Relaxed structures from a DFT study of an O vacancy holding one H in amorphous In-Zn oxide (In:Zn = 1:3)

They can include metastable forms and reference structures, such as a clean host or a free molecule. Learned potentials proposed many of the starting structures, and made any amorphous part.

A periodic cell (HIn18O80Zn54, charge +1), relaxed in r2SCAN:
153
Lattice="12.3941 0 0 0 12.3941 0 0 0 12.3941" pbc="T T T"
O 10.178 9.496 0.035
Zn 9.266 0.604 0.245
Zn 10.138 7.537 0.487
Zn 1.29 8.358 0.513
O 8.781 2.806 0.715
Zn 8.847 4.79 0.694
O 0.645 4.847 0.898
O 8.187 11.558 0.964
Zn 1.78 12.081 1.022
O 8.066 8.362 1.123
O 5.209 10.681 1.054
O 0.707 1.458 1.151
O 6.87 4.927 1.242
O 5.737 1.664 1.359
Zn 6.397 12.147 1.385
In 6.554 7.008 1.509
O 11.997 7.856 1.566
O 3.234 4.588 1.729
O 9.993 5.9 1.711
In 11.249 9.819 1.802
O 0.326 11.143 1.888
Zn 2.987 6.706 1.954
O 2.493 8.789 2.03
O 10.179 0.806 2.149
Zn 7.109 3.039 2.055
In 1.412 3.225 2.068
Zn 4.083 1.3 2.213
Zn 10.22 2.733 2.225
Zn 3.794 10.242 2.305
In 12.075 5.88 2.462
Zn 12.016 0.457 2.571
O 3.054 12.092 2.57
O 4.857 6.774 2.701
O 11.882 3.526 2.953
Zn 4.742 4.721 2.962
Zn 8.242 8.968 2.957
Zn 8.886 12.005 2.953
O 7.024 0.12 3.288
O 2.743 2.193 3.294
O 9.811 10.162 3.277
O 8.775 3.461 3.37
O 1.531 6.418 3.408
O 7.739 7.069 3.432
O 5.881 3.263 3.702
In 9.059 5.499 3.678
Zn 1.62 8.427 3.727
O 4.69 9.834 4.039
H 0.212 9.202 4.21
Zn 6.102 11.08 4.2
Zn 4.789 7.847 4.336
O 0.125 0.268 4.421
Zn 2.235 0.426 4.371
O 11.037 5.7 4.376
Zn 6.412 1.55 4.49
O 7.505 9.728 4.667
Zn 3.442 3.145 4.817
Zn 11.986 3.888 4.875
Zn 0.394 10.726 4.88
O 4.22 4.9 4.95
Zn 8.975 2.829 5.174
O 2.945 8.037 5.167
O 1.486 3.918 5.411
In 2.293 5.929 5.383
Zn 7.659 7.328 5.37
In 9.49 10.15 5.445
O 9.26 12.346 5.372
Zn 6.151 4.296 5.535
Zn 11.244 7.211 5.551
O 2.166 11.176 5.587
O 5.976 0.06 5.73
O 7.963 5.325 5.65
Zn 3.559 9.869 5.706
O 9.556 7.997 5.82
O 3.278 1.545 5.937
O 10.726 2.779 5.887
O 7.308 2.549 5.988
O 5.869 7.651 6.022
In 11.184 0.62 6.134
O 11.352 10.714 6.312
O 0.499 6.897 6.359
Zn 6.442 9.491 6.489
Zn 7.739 12.206 6.526
In 1.71 2.571 7.078
O 4.89 10.448 7.129
In 4.53 0.341 7.23
O 0.654 0.811 7.162
O 8.182 9.844 7.311
O 3.05 6.207 7.383
Zn 4.973 6.597 7.452
Zn 1.722 11.462 7.487
O 5.962 4.848 7.623
Zn 1.792 7.864 7.557
Zn 7.404 2.039 7.85
In 8.09 5.164 7.761
Zn 9.245 8.216 7.839
Zn 10.6 3.291 7.866
O 0.27 3.905 8.045
Zn 11.891 6.219 7.969
O 10.238 5.286 8.219
O 2.381 9.536 8.165
Zn 11.352 10.064 8.182
O 10.601 1.291 8.258
O 7.711 0.037 8.428
O 5.576 1.761 8.458
O 11.036 8.168 8.548
O 2.986 3.167 8.656
O 8.57 3.307 8.666
Zn 4.313 9.491 8.684
O 3.092 12.307 8.693
O 8.148 6.985 8.903
Zn 12.266 0.567 8.997
In 2.132 5.141 8.977
O 5.164 7.752 9.044
O 0.364 11.107 9.035
In 4.968 3.703 9.121
O 0.977 6.899 9.126
Zn 8.122 10.54 9.145
O 10.03 10.782 9.466
Zn 9.634 0.321 9.65
Zn 0.054 3.217 9.835
Zn 6.544 0.623 9.954
Zn 9.628 6.143 9.984
Zn 6.861 7.921 10.089
In 1.901 10.32 10.201
O 0.84 1.523 10.334
O 3.9 5.313 10.296
Zn 12.106 7.839 10.26
In 2.92 1.151 10.413
O 7.288 9.705 10.608
O 1.107 4.59 10.718
O 3.826 9.516 10.652
In 8.778 3.058 10.829
O 6.229 3.4 10.802
O 8.256 1.061 10.86
In 4.105 7.396 10.906
O 5.003 0.418 11.01
Zn 11.112 10.6 11.121
O 10.963 3.224 11.157
O 8.477 5.11 11.188
O 10.947 6.625 11.295
O 0.466 9.277 11.346
O 10.818 0.121 11.479
Zn 6.483 5.103 11.611
O 2.481 11.78 11.65
O 3.342 2.651 11.833
Zn 11.849 4.95 11.771
O 6.007 6.977 11.76
Zn 4.454 11.061 11.764
Zn 12.038 1.522 11.939
Zn 5.233 2.196 11.986
In 2.692 4.679 12.062
O 2.657 6.913 12.345
Zn 8.16 9.932 12.308

A periodic cell (HIn18O80Zn54, charge +1), relaxed in HSE06:
153
Lattice="12.3941 0 0 0 12.3941 0 0 0 12.3941" pbc="T T T"
O 10.11 9.395 0.131
Zn 9.267 0.655 0.268
Zn 10.411 7.479 0.401
Zn 1.325 8.379 0.499
O 8.806 2.825 0.71
Zn 8.865 4.807 0.682
O 0.666 4.838 0.893
O 8.196 11.612 0.961
Zn 1.75 12.055 1.015
O 0.702 1.452 1.14
O 5.141 10.804 1.059
O 6.908 4.965 1.226
O 7.623 8.644 1.276
O 5.713 1.696 1.368
Zn 6.41 12.182 1.392
In 6.501 7.011 1.522
O 12.063 7.85 1.59
O 3.243 4.56 1.704
O 10.037 5.941 1.655
O 0.218 11.127 1.747
Zn 2.995 6.694 1.945
In 11.201 9.757 1.893
Zn 7.103 3.083 2.048
In 1.416 3.206 2.041
O 2.507 8.794 2.022
O 10.168 0.834 2.191
Zn 4.056 1.272 2.203
Zn 10.224 2.747 2.255
Zn 3.796 10.259 2.319
Zn 12 0.418 2.544
In 12.118 5.855 2.468
O 2.993 12.091 2.579
O 4.838 6.745 2.735
O 11.91 3.549 2.946
Zn 4.713 4.702 2.986
Zn 8.111 9.049 3.032
Zn 8.88 12.015 2.969
O 7.013 0.123 3.302
O 2.731 2.2 3.28
O 9.775 10.152 3.324
O 8.793 3.542 3.351
O 1.558 6.399 3.407
O 7.759 7.076 3.433
In 9.097 5.563 3.618
O 5.91 3.286 3.707
Zn 1.642 8.41 3.717
O 4.684 9.837 4.047
H 0.205 9.211 4.174
Zn 6.078 11.104 4.239
O 11.047 5.722 4.344
O 0.101 0.24 4.403
Zn 2.199 0.417 4.378
Zn 4.788 7.854 4.353
Zn 6.436 1.564 4.492
Zn 3.393 3.131 4.823
O 7.479 9.783 4.755
Zn 11.986 3.884 4.87
Zn 0.367 10.718 4.934
O 4.203 4.869 4.963
Zn 8.946 3.02 5.197
O 2.939 8.036 5.177
O 1.478 3.924 5.431
In 2.308 5.922 5.385
Zn 7.676 7.277 5.376
O 9.262 12.313 5.391
Zn 6.147 4.284 5.545
In 9.476 10.14 5.49
Zn 11.243 7.208 5.563
O 2.147 11.16 5.6
O 5.957 0.087 5.743
O 8.006 5.275 5.656
Zn 3.561 9.876 5.714
O 9.552 7.986 5.815
O 3.252 1.533 5.938
O 10.708 2.789 5.875
O 7.318 2.541 5.998
O 5.894 7.63 6.022
In 11.157 0.63 6.114
O 0.505 6.856 6.337
O 11.333 10.715 6.334
Zn 6.45 9.469 6.533
Zn 7.727 12.22 6.517
O 0.63 0.841 7.124
In 1.704 2.578 7.08
O 4.89 10.446 7.136
In 4.529 0.367 7.228
O 3.072 6.216 7.369
O 8.202 9.8 7.351
Zn 4.991 6.599 7.464
Zn 1.785 7.851 7.533
Zn 1.729 11.475 7.491
O 5.973 4.844 7.633
In 8.089 5.156 7.766
Zn 9.272 8.178 7.844
Zn 7.42 2.038 7.86
Zn 10.585 3.267 7.861
Zn 11.976 6.042 7.925
O 0.25 3.91 8.04
O 10.235 5.281 8.178
O 2.368 9.516 8.185
Zn 11.34 10.084 8.215
O 10.596 1.275 8.259
O 7.711 0.036 8.422
O 5.583 1.768 8.451
O 11.064 8.18 8.513
O 3.007 3.221 8.592
O 8.576 3.315 8.674
Zn 4.291 9.488 8.688
O 3.096 12.345 8.669
O 8.154 6.962 8.904
Zn 12.273 0.564 8.963
In 2.206 5.159 8.983
O 0.391 11.116 9.006
In 4.982 3.692 9.119
O 0.994 6.848 9.079
O 5.168 7.763 9.051
Zn 8.138 10.545 9.151
O 10.038 10.77 9.531
Zn 9.652 0.31 9.679
Zn 0.121 3.208 9.829
Zn 9.657 6.112 9.946
Zn 6.552 0.638 9.953
Zn 6.875 7.928 10.086
Zn 12.134 7.829 10.163
In 1.866 10.291 10.202
O 0.856 1.502 10.308
O 3.931 5.318 10.3
In 2.923 1.109 10.427
O 7.287 9.712 10.605
O 1.17 4.577 10.704
O 3.793 9.5 10.66
O 8.265 1.092 10.848
In 8.821 3.062 10.825
O 6.215 3.404 10.799
In 4.136 7.398 10.914
O 4.997 0.416 10.99
O 10.996 3.206 11.127
O 8.512 5.096 11.171
O 11.033 6.565 11.205
Zn 11.037 10.564 11.23
O 0.434 9.243 11.329
O 10.803 0.106 11.512
Zn 6.518 5.102 11.599
O 2.451 11.755 11.63
Zn 11.905 4.904 11.747
O 6.021 6.965 11.748
Zn 4.436 11.056 11.74
O 3.338 2.641 11.791
Zn 12.053 1.492 11.91
Zn 5.225 2.189 11.98
In 2.732 4.672 12.053
O 2.689 6.907 12.339
Zn 8.072 9.954 12.346

A periodic cell (HIn18O80Zn54, charge -1), relaxed in r2SCAN:
153
Lattice="12.3941 0 0 0 12.3941 0 0 0 12.3941" pbc="T T T"
O 9.917 9.273 0.2
Zn 9.238 0.746 0.282
Zn 10.491 7.524 0.505
Zn 1.381 8.343 0.491
O 8.791 2.839 0.707
Zn 8.903 4.828 0.684
O 0.697 4.752 0.892
O 8.198 11.638 0.898
Zn 1.574 11.917 0.964
O 0.648 1.354 1.146
O 6.94 5.007 1.24
O 4.813 11.412 1.201
O 5.698 1.748 1.401
O 7.105 8.993 1.403
O 12.253 10.982 1.374
Zn 6.505 12.303 1.357
O 12.201 7.724 1.514
In 6.513 7.064 1.55
O 3.244 4.591 1.741
O 10.1 5.887 1.692
In 1.491 3.087 2.009
Zn 3.005 6.689 1.998
O 2.569 8.758 2.03
Zn 4.005 0.884 2.06
Zn 7.115 3.097 2.051
O 10.148 0.872 2.19
Zn 10.277 2.772 2.255
Zn 3.723 10.279 2.376
Zn 11.931 0.263 2.496
In 12.159 5.776 2.515
O 2.636 11.929 2.622
In 11.738 9.442 2.744
O 4.855 6.724 2.783
O 11.988 3.467 2.946
Zn 8.233 9.115 2.91
Zn 8.922 11.963 2.893
Zn 4.727 4.673 2.989
O 2.85 2.07 3.219
O 7.076 0.126 3.298
O 7.887 7.146 3.325
O 9.795 10.225 3.332
O 8.815 3.503 3.355
O 1.563 6.461 3.45
O 5.959 3.318 3.723
In 9.125 5.541 3.682
H 10.855 7.923 3.714
Zn 1.667 8.523 3.805
O 4.691 9.872 4.044
Zn 6.152 11.079 4.193
Zn 4.786 7.874 4.347
O 0.067 0.147 4.352
Zn 2.127 0.405 4.383
O 11.076 5.51 4.438
Zn 6.442 1.568 4.479
O 7.485 9.708 4.746
Zn 3.429 3.085 4.752
Zn 12.008 3.792 4.895
Zn 0.455 10.576 4.902
O 4.191 4.843 4.973
Zn 8.985 2.826 5.144
Zn 11.256 7.33 5.21
O 2.967 8.065 5.221
Zn 7.678 7.406 5.29
O 1.511 3.877 5.392
In 2.279 5.91 5.386
Zn 6.161 4.321 5.53
In 9.493 10.107 5.489
O 9.245 12.299 5.464
O 7.939 5.379 5.607
O 2.168 11.177 5.647
O 5.967 0.079 5.71
Zn 3.59 9.906 5.736
O 3.254 1.526 5.927
O 10.722 2.694 5.884
O 9.514 7.961 5.946
O 7.33 2.574 5.985
O 5.872 7.65 6.01
In 11.172 0.541 6.12
O 0.442 6.999 6.267
O 11.381 10.65 6.342
Zn 6.428 9.477 6.53
Zn 7.704 12.116 6.569
O 0.624 0.814 7.122
In 1.727 2.548 7.082
In 4.547 0.377 7.228
O 4.894 10.474 7.163
O 3.034 6.205 7.365
Zn 4.958 6.621 7.44
O 8.132 9.893 7.364
Zn 1.773 7.89 7.497
Zn 1.721 11.464 7.508
O 5.971 4.896 7.617
In 8.113 5.209 7.713
Zn 7.438 2.018 7.833
Zn 10.605 3.281 7.844
Zn 11.771 6.42 7.834
Zn 9.2 8.267 7.885
O 0.276 3.855 8.012
O 10.248 5.296 8.192
O 2.408 9.507 8.224
O 10.571 1.296 8.33
Zn 11.268 10.116 8.301
O 7.583 0.051 8.439
O 5.57 1.841 8.422
O 8.556 3.345 8.639
O 10.984 8.187 8.612
O 2.972 3.168 8.682
Zn 4.323 9.541 8.738
O 3.092 12.359 8.672
In 2.068 5.155 8.941
O 8.142 6.989 8.937
Zn 12.246 0.552 8.973
O 0.929 6.914 9.044
O 5.157 7.781 9.036
O 0.393 11.114 8.976
In 4.96 3.754 9.105
Zn 8.08 10.597 9.215
O 9.953 10.773 9.528
Zn 9.718 0.255 9.793
Zn 0.029 3.223 9.805
Zn 6.514 0.709 9.963
Zn 9.659 6.166 9.972
Zn 6.872 7.957 10.09
Zn 12.113 7.863 10.245
In 1.846 10.292 10.21
O 0.802 1.526 10.315
O 3.863 5.336 10.261
In 2.881 1.195 10.393
O 7.148 9.76 10.632
O 1.103 4.586 10.694
O 3.83 9.552 10.721
O 8.252 1.109 10.841
In 8.796 3.085 10.785
O 6.165 3.433 10.827
In 4.137 7.4 10.898
O 4.949 0.506 10.985
O 10.967 3.204 11.157
O 8.508 5.117 11.178
O 11.029 6.559 11.253
O 0.474 9.235 11.391
O 10.785 0.099 11.583
Zn 6.523 5.119 11.624
O 2.39 11.794 11.611
O 6.04 6.982 11.746
Zn 11.878 4.908 11.789
Zn 4.375 11.16 11.755
Zn 12.015 1.526 11.923
O 3.246 2.645 11.897
Zn 5.159 2.255 12.042
Zn 11.175 10.622 12.045
In 2.68 4.699 12.06
Zn 8.079 9.904 12.341
O 2.725 6.896 12.356

A periodic cell (HIn18O80Zn54, charge -1), relaxed in HSE06:
153
Lattice="12.3941 0 0 0 12.3941 0 0 0 12.3941" pbc="T T T"
O 9.919 9.271 0.206
Zn 9.225 0.76 0.278
Zn 10.516 7.528 0.501
Zn 1.392 8.33 0.496
O 8.805 2.848 0.708
Zn 8.898 4.829 0.678
O 0.704 4.75 0.894
O 8.18 11.649 0.885
Zn 1.57 11.911 0.976
O 0.653 1.354 1.147
O 6.945 5.015 1.229
O 4.813 11.393 1.198
O 5.685 1.754 1.398
O 7.126 8.961 1.413
O 12.248 10.977 1.388
Zn 6.487 12.306 1.368
In 6.507 7.055 1.548
O 12.211 7.725 1.533
O 3.254 4.57 1.714
O 10.112 5.879 1.679
In 1.483 3.088 1.998
Zn 3.015 6.672 1.99
O 2.578 8.754 2.029
Zn 3.999 0.899 2.073
Zn 7.112 3.11 2.051
O 10.143 0.873 2.192
Zn 10.27 2.771 2.265
Zn 3.729 10.28 2.388
Zn 11.922 0.266 2.5
In 12.167 5.773 2.506
O 2.647 11.938 2.627
O 4.862 6.719 2.778
In 11.734 9.44 2.755
O 11.995 3.47 2.938
Zn 8.242 9.084 2.931
Zn 8.912 11.948 2.856
Zn 4.716 4.666 2.993
O 2.829 2.085 3.213
O 7.073 0.122 3.301
O 7.882 7.122 3.331
O 9.794 10.224 3.337
O 8.822 3.534 3.356
O 1.573 6.431 3.445
O 5.964 3.314 3.723
In 9.151 5.557 3.661
H 10.797 7.906 3.665
Zn 1.673 8.489 3.788
O 4.696 9.873 4.054
Zn 6.16 11.08 4.218
Zn 4.785 7.874 4.347
O 0.052 0.158 4.361
Zn 2.11 0.398 4.388
O 11.086 5.521 4.416
Zn 6.467 1.562 4.493
Zn 3.391 3.084 4.762
O 7.489 9.708 4.752
Zn 12.009 3.794 4.884
Zn 0.423 10.59 4.928
O 4.18 4.833 4.966
Zn 8.981 2.899 5.161
Zn 11.255 7.347 5.187
O 2.966 8.059 5.216
Zn 7.692 7.383 5.295
O 1.505 3.884 5.416
In 2.28 5.908 5.386
Zn 6.168 4.314 5.528
In 9.486 10.119 5.487
O 9.247 12.287 5.508
O 7.968 5.361 5.619
O 5.973 0.08 5.733
Zn 3.584 9.91 5.731
O 2.15 11.163 5.652
O 3.241 1.52 5.931
O 10.721 2.7 5.879
O 9.518 7.98 5.938
O 7.333 2.577 5.99
O 5.883 7.634 6.004
In 11.16 0.551 6.129
O 0.437 7.009 6.249
O 11.362 10.656 6.352
Zn 6.419 9.46 6.53
Zn 7.702 12.087 6.605
O 0.616 0.819 7.114
In 1.717 2.547 7.087
In 4.548 0.396 7.225
O 4.888 10.47 7.162
O 3.03 6.216 7.353
Zn 4.961 6.615 7.442
O 8.118 9.897 7.367
Zn 1.775 7.888 7.486
Zn 1.73 11.472 7.518
O 5.977 4.894 7.624
In 8.114 5.206 7.72
Zn 7.436 2.033 7.839
Zn 10.63 3.292 7.838
Zn 11.764 6.442 7.821
Zn 9.199 8.267 7.877
O 0.27 3.835 8.026
O 10.245 5.31 8.182
O 2.399 9.505 8.237
O 10.587 1.307 8.342
Zn 11.264 10.133 8.312
O 5.564 1.85 8.419
O 7.584 0.07 8.464
O 2.974 3.228 8.624
O 8.563 3.357 8.643
O 10.98 8.2 8.611
Zn 4.311 9.53 8.735
O 3.101 12.391 8.661
In 2.072 5.171 8.931
O 8.14 6.985 8.926
Zn 12.257 0.55 8.968
O 0.923 6.907 9.025
O 5.15 7.777 9.04
O 0.405 11.113 8.987
In 4.946 3.76 9.094
Zn 8.076 10.6 9.22
O 9.944 10.793 9.523
Zn 9.702 0.27 9.785
Zn 0.09 3.214 9.827
Zn 6.509 0.751 9.974
Zn 9.661 6.164 9.96
Zn 6.865 7.949 10.088
Zn 12.112 7.854 10.235
In 1.839 10.267 10.215
O 0.823 1.506 10.318
O 3.851 5.349 10.252
In 2.884 1.144 10.422
O 7.158 9.745 10.633
O 1.122 4.61 10.692
O 3.819 9.532 10.723
O 8.253 1.152 10.841
In 8.857 3.094 10.774
O 6.114 3.443 10.816
In 4.143 7.393 10.901
O 4.944 0.493 10.99
O 10.995 3.21 11.154
O 8.513 5.102 11.165
O 11.027 6.558 11.247
O 0.492 9.208 11.387
O 10.774 0.109 11.588
Zn 6.533 5.11 11.617
O 2.385 11.763 11.615
O 6.033 6.973 11.746
Zn 11.895 4.917 11.783
Zn 4.377 11.137 11.757
Zn 12.025 1.513 11.918
O 3.23 2.641 11.864
Zn 5.139 2.257 12.039
In 2.691 4.696 12.047
Zn 11.153 10.639 12.073
O 2.741 6.885 12.355
Zn 8.076 9.894 12.352

A periodic cell (HIn18O80Zn54, charge +1), relaxed in r2SCAN:
153
Lattice="12.3941 0 0 0 12.3941 0 0 0 12.3941" pbc="T T T"
Zn 9.248 0.621 0.251
O 10.261 9.55 0.329
Zn 10.162 7.565 0.514
Zn 1.269 8.332 0.454
O 8.762 2.81 0.728
Zn 8.811 4.802 0.71
O 0.62 4.811 0.896
Zn 1.884 12.364 0.856
O 5.147 10.697 1.028
O 8.144 11.589 0.95
O 0.657 1.488 1.143
O 8.025 8.359 1.143
O 6.823 4.915 1.256
O 5.701 1.658 1.367
Zn 6.352 12.138 1.381
In 6.518 7.004 1.513
O 12.03 7.743 1.511
O 9.96 5.897 1.735
O 0.402 11.098 1.67
O 3.198 4.576 1.751
Zn 2.923 6.742 1.989
O 2.362 8.857 2.045
O 10.182 0.794 2.148
Zn 7.078 3.032 2.065
In 1.407 3.239 2.104
Zn 10.19 2.731 2.234
In 11.363 9.614 2.186
H 1.116 10.726 2.221
Zn 4.069 1.291 2.253
Zn 3.759 10.228 2.285
Zn 12.016 0.481 2.548
In 12.047 5.824 2.475
O 2.963 12.085 2.499
O 4.804 6.795 2.693
Zn 8.853 11.988 2.902
O 11.864 3.505 2.977
Zn 4.724 4.737 2.96
Zn 8.189 8.953 2.977
O 6.997 0.106 3.285
O 2.703 2.152 3.317
O 9.718 10.183 3.318
O 8.748 3.446 3.386
O 1.491 6.432 3.413
O 7.697 7.047 3.435
O 5.838 3.239 3.708
In 9.034 5.49 3.712
Zn 1.436 8.462 3.78
O 4.646 9.851 4.022
Zn 6.081 11.069 4.216
Zn 4.739 7.862 4.338
O 0.087 0.134 4.356
Zn 2.161 0.39 4.388
O 11.018 5.698 4.396
Zn 6.413 1.536 4.501
O 7.457 9.703 4.702
Zn 3.454 3.128 4.809
Zn 11.962 3.902 4.907
O 4.207 4.896 4.945
Zn 0.328 10.507 4.854
O 2.888 8.039 5.15
Zn 8.976 2.746 5.166
O 1.478 3.916 5.392
In 2.281 5.929 5.373
Zn 7.62 7.336 5.371
O 9.236 12.357 5.401
Zn 6.138 4.29 5.532
Zn 11.281 7.306 5.462
In 9.452 10.149 5.47
O 2.097 11.136 5.558
O 5.981 0.048 5.742
O 7.926 5.338 5.657
Zn 3.516 9.858 5.7
O 9.539 7.99 5.802
O 3.268 1.534 5.932
O 10.723 2.744 5.89
O 7.299 2.552 5.991
O 5.823 7.65 6.022
In 11.187 0.572 6.106
O 11.325 10.69 6.333
O 0.48 6.878 6.35
Zn 6.42 9.48 6.516
Zn 7.728 12.173 6.566
O 0.641 0.831 7.112
In 1.711 2.581 7.064
O 4.859 10.438 7.12
In 4.524 0.331 7.222
O 8.168 9.838 7.341
O 3.038 6.183 7.382
Zn 1.693 11.454 7.441
Zn 4.956 6.591 7.457
Zn 1.761 7.849 7.542
O 5.944 4.841 7.623
Zn 7.399 2.014 7.846
In 8.077 5.146 7.757
Zn 9.227 8.181 7.815
Zn 10.568 3.254 7.866
Zn 11.863 6.197 7.93
O 0.279 3.919 8.027
O 2.371 9.512 8.149
O 10.224 5.251 8.235
Zn 11.315 10.064 8.228
O 10.585 1.268 8.272
O 5.569 1.755 8.45
O 7.711 0.011 8.462
O 11.011 8.153 8.527
O 3.064 12.307 8.649
O 2.973 3.122 8.695
O 8.543 3.292 8.673
Zn 4.291 9.468 8.672
O 8.13 6.966 8.897
Zn 12.273 0.575 8.967
In 2.116 5.135 8.98
O 0.372 11.12 8.965
In 4.965 3.699 9.117
O 0.949 6.884 9.11
O 5.163 7.745 9.055
Zn 8.15 10.52 9.187
O 10.051 10.742 9.588
Zn 9.67 0.294 9.701
Zn 0.022 3.244 9.813
Zn 6.549 0.624 9.964
Zn 9.602 6.133 9.988
Zn 6.862 7.909 10.11
Zn 12.074 7.835 10.224
In 1.872 10.318 10.158
In 2.911 1.209 10.318
O 0.812 1.548 10.314
O 3.877 5.301 10.305
O 3.794 9.509 10.645
O 1.087 4.597 10.721
O 7.359 9.66 10.66
In 8.752 3.064 10.833
O 6.194 3.385 10.816
O 8.262 1.065 10.867
In 4.09 7.389 10.908
O 4.986 0.433 10.982
O 10.94 3.247 11.148
O 8.444 5.107 11.201
O 10.911 6.645 11.297
O 0.437 9.274 11.308
Zn 11.096 10.575 11.3
O 10.82 0.124 11.528
O 2.474 11.821 11.546
Zn 6.447 5.088 11.624
Zn 4.426 11.077 11.721
Zn 11.832 4.978 11.767
O 5.983 6.964 11.766
Zn 11.99 1.584 11.904
O 3.281 2.619 11.863
Zn 5.182 2.183 11.994
In 2.667 4.669 12.077
O 2.655 6.909 12.369
Zn 8.225 9.927 12.365

A periodic cell (HIn18O80Zn54, charge +1), relaxed in HSE06:
153
Lattice="12.3941 0 0 0 12.3941 0 0 0 12.3941" pbc="T T T"
Zn 8.102 9.943 0.001
Zn 9.24 0.678 0.263
Zn 10.42 7.487 0.418
O 10.156 9.416 0.376
Zn 1.323 8.348 0.463
O 8.785 2.819 0.726
Zn 8.837 4.807 0.701
O 0.647 4.792 0.883
O 8.152 11.644 0.937
Zn 1.855 12.297 0.88
O 5.046 10.869 1.044
O 0.651 1.448 1.148
O 6.873 4.955 1.232
O 7.43 8.737 1.32
O 5.679 1.695 1.375
Zn 6.368 12.179 1.388
In 6.469 7.002 1.526
O 12.104 7.743 1.535
O 3.216 4.547 1.711
O 10.012 5.933 1.672
O 0.334 11.022 1.692
Zn 2.945 6.705 1.981
Zn 7.081 3.075 2.053
In 1.42 3.207 2.059
O 2.37 8.878 2.065
O 10.185 0.814 2.181
Zn 4.048 1.263 2.245
In 11.291 9.552 2.227
H 1.06 10.625 2.202
Zn 10.208 2.738 2.259
Zn 3.759 10.253 2.316
In 12.101 5.799 2.465
O 2.903 12.091 2.541
Zn 12.007 0.442 2.557
O 4.794 6.751 2.734
Zn 8.849 11.999 2.9
O 11.905 3.524 2.966
Zn 4.69 4.701 2.987
Zn 8.049 9.059 3.043
O 6.992 0.113 3.299
O 2.7 2.169 3.299
O 9.683 10.185 3.343
O 8.792 3.531 3.368
O 1.533 6.392 3.41
O 7.759 7.073 3.406
O 5.893 3.271 3.705
In 9.095 5.557 3.67
Zn 1.463 8.416 3.778
O 4.651 9.852 4.036
Zn 6.063 11.097 4.256
O 0.063 0.119 4.372
Zn 2.13 0.367 4.403
O 11.057 5.743 4.352
Zn 4.744 7.863 4.352
Zn 6.438 1.556 4.501
Zn 3.382 3.115 4.829
O 7.435 9.76 4.792
Zn 11.978 3.91 4.899
Zn 0.287 10.503 4.904
O 4.193 4.852 4.96
Zn 8.97 2.91 5.179
O 2.898 8.028 5.168
Zn 11.361 7.427 5.325
O 1.477 3.915 5.433
In 2.294 5.915 5.382
Zn 7.654 7.315 5.353
O 9.238 12.326 5.431
Zn 6.147 4.29 5.529
In 9.442 10.146 5.501
O 7.969 5.315 5.647
O 2.069 11.096 5.569
Zn 3.523 9.864 5.703
O 5.96 0.084 5.754
O 9.57 7.995 5.783
O 3.232 1.505 5.93
O 10.725 2.755 5.874
O 7.322 2.552 5.994
O 5.861 7.627 6.016
In 11.159 0.579 6.11
O 0.491 6.892 6.314
O 11.3 10.692 6.365
Zn 6.422 9.455 6.561
Zn 7.711 12.189 6.559
O 0.62 0.818 7.096
In 1.697 2.552 7.08
O 4.86 10.442 7.129
In 4.521 0.357 7.225
O 3.057 6.176 7.371
O 8.182 9.793 7.376
Zn 4.975 6.587 7.46
Zn 1.793 7.84 7.512
Zn 1.698 11.442 7.455
O 5.963 4.839 7.629
In 8.09 5.143 7.743
Zn 9.249 8.146 7.793
Zn 7.417 2.031 7.854
Zn 10.608 3.262 7.852
Zn 11.848 6.252 7.87
O 0.273 3.864 8.037
O 10.235 5.263 8.188
O 2.359 9.502 8.18
O 10.589 1.264 8.283
Zn 11.3 10.073 8.255
O 5.577 1.774 8.432
O 7.703 0.014 8.457
O 11.023 8.155 8.529
O 3.065 12.338 8.632
O 2.983 3.147 8.656
O 8.566 3.311 8.67
Zn 4.272 9.478 8.684
Zn 12.276 0.554 8.949
O 8.141 6.945 8.886
In 2.123 5.129 8.953
O 5.162 7.76 9.049
O 0.379 11.106 8.973
In 4.962 3.702 9.105
O 0.965 6.859 9.059
Zn 8.149 10.521 9.186
O 10.042 10.733 9.626
Zn 9.67 0.284 9.711
Zn 0.086 3.207 9.826
Zn 9.629 6.105 9.946
Zn 6.549 0.66 9.956
Zn 6.871 7.904 10.092
Zn 12.13 7.817 10.18
In 1.841 10.29 10.179
In 2.911 1.173 10.336
O 0.824 1.501 10.311
O 3.872 5.313 10.284
O 7.342 9.659 10.647
O 1.131 4.584 10.705
O 3.765 9.492 10.659
O 8.269 1.102 10.846
In 8.808 3.069 10.814
O 6.162 3.396 10.805
In 4.118 7.382 10.902
O 4.972 0.44 10.955
O 10.972 3.205 11.139
O 8.488 5.09 11.183
O 10.997 6.572 11.21
O 0.414 9.247 11.325
Zn 11.004 10.528 11.368
O 2.44 11.797 11.549
O 10.798 0.084 11.57
Zn 6.491 5.083 11.607
Zn 11.876 4.912 11.746
O 6 6.945 11.743
Zn 4.406 11.081 11.697
O 3.267 2.612 11.836
Zn 12.003 1.521 11.893
Zn 5.166 2.184 11.991
In 2.701 4.667 12.051
O 2.694 6.91 12.371
